Relaxed surfaces of V4Ge2C (P-62m)

Miller indices refer to the conventional cell with roughly a = 10.0 Å, c = 3.1 Å. A slab's termination, or an adsorbate's site, needn't be the most stable one. Unless it was free, the lattice is the bulk crystal's, which may come from another functional.

A (10-10) slab (3 C, 6 Ge and 12 V atoms), relaxed in RPBE with the first 10 atoms held:
21
Lattice="3.1349 0 0 0 10.1367 0 0 0 21.5569" pbc="T T F"
V 0 1.029 9.062
V 1.567 3.423 9.183
V 1.567 6.777 9.293
Ge 0 8.737 9.705
C 1.567 1.701 10.226
Ge 0 5.068 10.206
V 1.567 10.073 11.196
V 0 2.378 11.399
V 0 7.447 11.939
V 1.567 5.004 12.143
Ge 0 2.793 7.149
C 1.567 6.537 7.176
V 0 7.858 7.273
Ge 1.567 9.929 7.388
V 0 5.301 7.605
C 1.567 6.701 13.069
V 1.567 1.751 13.277
Ge 0 9.902 13.263
Ge 0 3.708 13.842
V 0 6.251 14.296
V 1.567 8.222 14.265

A (10-10) slab (3 C, 6 Ge and 12 V atoms), relaxed in RPBE with the first 11 atoms held:
21
Lattice="3.1349 0 0 0 10.1367 0 0 0 21.5569" pbc="T T F"
Ge 0 2.793 5.899
C 1.567 6.537 5.926
V 0 7.858 6.023
Ge 1.567 9.929 6.138
V 0 5.301 6.355
V 0 1.029 7.812
V 1.567 3.423 7.933
V 1.567 6.777 8.043
Ge 0 8.737 8.455
C 1.567 1.701 8.976
Ge 0 5.068 8.956
V 0 2.605 10.045
V 1.567 10.1 10.028
V 0 7.319 10.661
V 1.567 4.779 10.881
V 1.567 1.608 11.841
C 1.567 6.539 11.766
Ge 0 9.766 12.131
Ge 0 3.532 12.636
V 0 6.05 12.966
V 1.567 8.047 12.993

A (10-10) slab (3 C, 6 Ge and 12 V atoms), relaxed in RPBE with the first 10 atoms held:
21
Lattice="3.1349 0 0 0 10.1367 0 0 0 21.5569" pbc="T T F"
V 0 6.251 6.011
V 1.567 8.222 6.042
Ge 0 3.708 6.465
V 1.567 1.751 7.03
Ge 0 9.902 7.044
C 1.567 6.701 7.238
V 1.567 5.004 8.164
V 0 7.447 8.368
V 0 2.378 8.907
V 1.567 10.073 9.111
C 1.567 1.625 10.14
Ge 0 5.011 10.051
Ge 0 8.72 10.656
V 1.567 6.732 10.982
V 1.567 3.356 11.091
V 0 1.04 11.372
V 0 5.305 12.658
Ge 1.567 9.912 13.008
C 1.567 6.533 13.108
V 0 7.851 13.051
Ge 0 2.841 13.174

A (10-10) slab with H added as an adsorbate (6 C, 12 Ge, 1 H and 24 V atoms), relaxed in RPBE with the first 22 atoms held:
43
Lattice="6.2698 0 0 0 10.1367 0 0 0 21.5569" pbc="T T F"
Ge 0 2.793 5.899
Ge 3.135 2.793 5.899
C 1.567 6.537 5.926
C 4.702 6.537 5.926
V 0 7.858 6.023
V 3.135 7.858 6.023
Ge 1.567 9.929 6.138
Ge 4.702 9.929 6.138
V 0 5.301 6.355
V 3.135 5.301 6.355
V 0 1.029 7.812
V 3.135 1.029 7.812
V 1.567 3.423 7.933
V 4.702 3.423 7.933
V 1.567 6.777 8.043
V 4.702 6.777 8.043
Ge 0 8.737 8.455
Ge 3.135 8.737 8.455
C 1.567 1.701 8.976
C 4.702 1.701 8.976
Ge 0 5.068 8.956
Ge 3.135 5.068 8.956
V 0 2.598 10.045
V 3.135 2.6 10.049
V 1.576 10.108 10.031
V 4.694 10.108 10.031
V 0 7.287 10.661
V 3.135 7.305 10.667
V 1.569 4.769 10.881
V 4.701 4.769 10.881
C 1.569 6.531 11.777
C 4.701 6.531 11.777
V 1.574 1.579 11.866
V 4.696 1.579 11.866
Ge 0 9.736 12.092
Ge 3.135 9.728 12.151
Ge 0 3.516 12.624
Ge 3.135 3.519 12.633
V 0 6.021 12.977
V 3.135 6.025 12.967
V 1.543 8.018 13.044
V 4.727 8.018 13.044
H 0 7.474 14.119

A (10-10) slab with H added as an adsorbate (6 C, 12 Ge, 1 H and 24 V atoms), relaxed in RPBE with the first 22 atoms held:
43
Lattice="6.2698 0 0 0 10.1367 0 0 0 21.5569" pbc="T T F"
Ge 0 2.793 5.899
Ge 3.135 2.793 5.899
C 1.567 6.537 5.926
C 4.702 6.537 5.926
V 0 7.858 6.023
V 3.135 7.858 6.023
Ge 1.567 9.929 6.138
Ge 4.702 9.929 6.138
V 0 5.301 6.355
V 3.135 5.301 6.355
V 0 1.029 7.812
V 3.135 1.029 7.812
V 1.567 3.423 7.933
V 4.702 3.423 7.933
V 1.567 6.777 8.043
V 4.702 6.777 8.043
Ge 0 8.737 8.455
Ge 3.135 8.737 8.455
C 1.567 1.701 8.976
C 4.702 1.701 8.976
Ge 0 5.068 8.956
Ge 3.135 5.068 8.956
V 0 2.606 10.043
V 3.135 2.606 10.043
V 1.567 10.093 10.028
V 4.702 10.104 10.037
V 3.149 7.329 10.668
V 6.256 7.329 10.668
V 1.567 4.769 10.873
V 4.702 4.792 10.891
C 1.567 6.545 11.712
V 1.567 1.621 11.828
C 4.702 6.541 11.779
V 4.702 1.617 11.855
Ge 0.004 9.785 12.145
Ge 3.131 9.785 12.145
Ge 0.004 3.542 12.632
Ge 3.131 3.542 12.632
V 0.029 6.062 12.965
V 3.106 6.062 12.965
V 1.567 8.044 12.979
V 4.702 8.077 12.967
H 1.567 6.628 14.167

A (10-10) slab with N added as an adsorbate (6 C, 12 Ge, 1 N and 24 V atoms), relaxed in RPBE with the first 22 atoms held:
43
Lattice="6.2698 0 0 0 10.1367 0 0 0 21.5569" pbc="T T F"
Ge 0 2.793 5.899
Ge 3.135 2.793 5.899
C 1.567 6.537 5.926
C 4.702 6.537 5.926
V 0 7.858 6.023
V 3.135 7.858 6.023
Ge 1.567 9.929 6.138
Ge 4.702 9.929 6.138
V 0 5.301 6.355
V 3.135 5.301 6.355
V 0 1.029 7.812
V 3.135 1.029 7.812
V 1.567 3.423 7.933
V 4.702 3.423 7.933
V 1.567 6.777 8.043
V 4.702 6.777 8.043
Ge 0 8.737 8.455
Ge 3.135 8.737 8.455
C 1.567 1.701 8.976
C 4.702 1.701 8.976
Ge 0 5.068 8.956
Ge 3.135 5.068 8.956
V 0 2.607 10.041
V 3.135 2.608 10.049
V 1.609 10.103 10.014
V 4.661 10.103 10.014
V 0 7.343 10.676
V 3.135 7.342 10.693
V 1.566 4.793 10.897
V 4.703 4.793 10.897
C 1.548 6.589 11.797
C 4.722 6.589 11.796
V 1.588 1.615 11.855
V 4.682 1.616 11.854
Ge 0 9.789 11.965
Ge 3.135 9.796 12.231
Ge 0 3.487 12.626
Ge 3.135 3.537 12.628
V 0 5.953 12.929
V 3.135 6.029 12.88
V 1.448 8.112 13.065
V 4.822 8.112 13.065
N 0.001 7.474 14.074

A (10-10) slab with N added as an adsorbate (6 C, 12 Ge, 1 N and 24 V atoms), relaxed in RPBE with the first 22 atoms held:
43
Lattice="6.2698 0 0 0 10.1367 0 0 0 21.5569" pbc="T T F"
Ge 0 2.793 5.899
Ge 3.135 2.793 5.899
C 1.567 6.537 5.926
C 4.702 6.537 5.926
V 0 7.858 6.023
V 3.135 7.858 6.023
Ge 1.567 9.929 6.138
Ge 4.702 9.929 6.138
V 0 5.301 6.355
V 3.135 5.301 6.355
V 0 1.029 7.812
V 3.135 1.029 7.812
V 1.567 3.423 7.933
V 4.702 3.423 7.933
V 1.567 6.777 8.043
V 4.702 6.777 8.043
Ge 0 8.737 8.455
Ge 3.135 8.737 8.455
C 1.567 1.701 8.976
C 4.702 1.701 8.976
Ge 0 5.068 8.956
Ge 3.135 5.068 8.956
V 3.139 2.597 10.04
V 6.266 2.596 10.04
V 1.568 10.1 10.004
V 4.702 10.11 10.037
V 3.193 7.305 10.662
V 6.213 7.305 10.662
V 1.568 4.775 10.891
V 4.702 4.794 10.897
C 1.568 6.619 11.675
V 1.568 1.641 11.835
V 4.702 1.59 11.904
C 4.703 6.462 11.882
Ge 0.041 9.806 12.111
Ge 3.094 9.805 12.111
Ge 3.14 3.519 12.618
Ge 6.265 3.518 12.617
V 4.703 8.118 12.822
V 0.149 5.999 13.057
V 2.987 5.999 13.058
V 1.568 8.042 13.062
N 1.568 6.549 14.214
